Relaxed point defects in Ba3O5 (I4mm)

Each is one defect in a periodic cell, named by the atoms that it adds and removes. Nearby atoms may have rearranged, and its site needn't be the most stable one. Unless it was free, the lattice is the bulk crystal's, which may come from another functional.

One Ba vacancy (Ba26O45, charge -2), loosely relaxed in r2SCAN:
71
Lattice="11.4202 0 0 0 11.4202 0 5.7101 5.7101 10.1055" pbc="T T T"
Ba 11.417 0.003 0.006
Ba 3.815 3.825 0.032
Ba 7.598 3.824 0.041
Ba 11.412 3.802 0.023
Ba 3.812 7.609 0.044
Ba 7.594 7.607 0.039
Ba 11.417 7.629 0.032
Ba 3.801 11.423 0.03
Ba 7.608 11.423 0.035
O 3.675 3.675 2.626
O 7.744 3.675 2.625
O 11.42 3.824 2.623
O 11.42 7.591 2.621
O 3.673 7.741 2.626
O 7.748 7.739 2.625
O 3.824 11.419 2.623
O 7.598 11.419 2.621
O 11.42 11.419 2.62
Ba 5.708 2.048 3.482
Ba 2.054 5.712 3.483
Ba 9.367 5.719 3.49
Ba 5.707 9.375 3.483
Ba 9.535 9.538 3.472
Ba 13.307 9.54 3.472
Ba 9.539 13.295 3.475
Ba 13.305 13.298 3.475
O 3.672 3.673 4.119
O 7.749 3.672 4.119
O 11.419 3.827 4.118
O 11.419 7.589 4.116
O 3.667 7.746 4.12
O 7.752 7.741 4.119
O 3.825 11.419 4.118
O 7.595 11.421 4.116
O 11.418 11.421 4.116
O 5.705 5.713 6.111
O 9.528 5.711 6.079
O 13.307 5.709 6.081
O 5.708 9.532 6.084
O 9.532 9.534 6.083
O 13.304 9.534 6.081
O 5.708 13.312 6.083
O 9.531 13.308 6.08
O 13.304 13.309 6.082
Ba 7.587 7.598 6.94
Ba 15.244 7.6 6.944
Ba 7.587 15.253 6.941
Ba 15.24 15.252 6.943
Ba 11.413 7.626 6.989
Ba 7.612 11.422 6.986
Ba 11.418 11.422 7.002
Ba 15.218 11.42 6.987
Ba 11.419 15.228 6.991
O 5.705 5.716 7.603
O 9.502 5.716 7.561
O 13.328 5.713 7.561
O 5.704 9.513 7.565
O 9.493 9.501 7.564
O 13.336 9.502 7.563
O 5.706 13.338 7.564
O 9.493 13.347 7.561
O 13.336 13.349 7.563
O 11.417 11.422 9.602
O 11.417 7.621 9.741
O 7.615 11.423 9.741
O 15.221 11.424 9.745
O 11.418 15.224 9.74
O 7.616 7.624 9.77
O 15.219 7.625 9.769
O 7.613 15.223 9.767
O 15.22 15.221 9.77

One O vacancy (Ba27O44, charge -2), loosely relaxed in r2SCAN:
71
Lattice="11.4202 0 0 0 11.4202 0 5.7101 5.7101 10.1055" pbc="T T T"
O 10.977 11.867 2.234
O 7.636 3.786 2.493
O 3.773 3.69 2.576
O 11.391 3.889 2.581
O 3.868 7.555 2.595
O 7.727 7.647 2.57
O 11.524 7.659 2.618
O 3.763 11.312 2.619
O 7.526 11.447 2.581
Ba 5.752 5.665 3.236
Ba 9.44 1.973 3.394
Ba 1.939 5.582 3.421
Ba 5.842 9.48 3.424
Ba 9.545 5.778 3.451
Ba 9.885 9.828 3.48
Ba 13.014 12.951 3.484
Ba 5.644 13.296 3.452
Ba 13.484 9.352 3.735
O 7.559 3.86 3.991
O 3.845 3.795 4.065
O 11.419 3.774 4.07
O 3.951 7.471 4.086
O 11.491 7.515 4.107
O 7.623 7.573 4.059
O 3.906 11.346 4.108
O 7.643 11.418 4.072
O 11.907 10.934 4.637
O 5.782 5.634 5.91
O 9.567 5.647 6.026
O 13.319 5.727 6.019
O 5.692 9.524 6.014
O 5.774 13.271 6.029
O 9.566 13.268 6.031
O 9.436 9.478 6.068
O 13.365 13.41 6.062
Ba 7.639 7.577 6.904
Ba 15.272 7.573 6.94
Ba 7.647 15.197 6.918
Ba 15.264 15.196 6.904
Ba 11.45 7.617 6.972
Ba 7.636 11.396 6.965
Ba 11.471 11.375 7
Ba 15.22 11.39 6.974
Ba 11.439 15.201 6.97
O 13.416 9.425 7.124
O 5.772 5.647 7.396
O 9.531 5.683 7.505
O 13.343 5.653 7.497
O 5.764 9.502 7.492
O 9.535 9.507 7.547
O 5.74 13.31 7.508
O 9.533 13.304 7.515
O 13.335 13.306 7.542
O 15.216 7.627 9.524
O 7.662 7.592 9.617
O 7.671 15.167 9.626
O 15.249 15.177 9.612
O 11.435 7.565 9.689
O 7.621 11.384 9.748
O 15.275 11.405 9.694
O 11.455 15.218 9.757
Ba 13.352 9.486 9.894
Ba 5.726 5.693 9.968
O 11.445 11.397 10.035
Ba 13.418 5.699 10.082
Ba 5.725 9.423 10.074
Ba 9.512 9.464 10.099
Ba 5.757 13.319 10.087
Ba 9.543 13.294 10.096
Ba 13.376 13.328 10.088
Ba 9.519 17.085 10.079
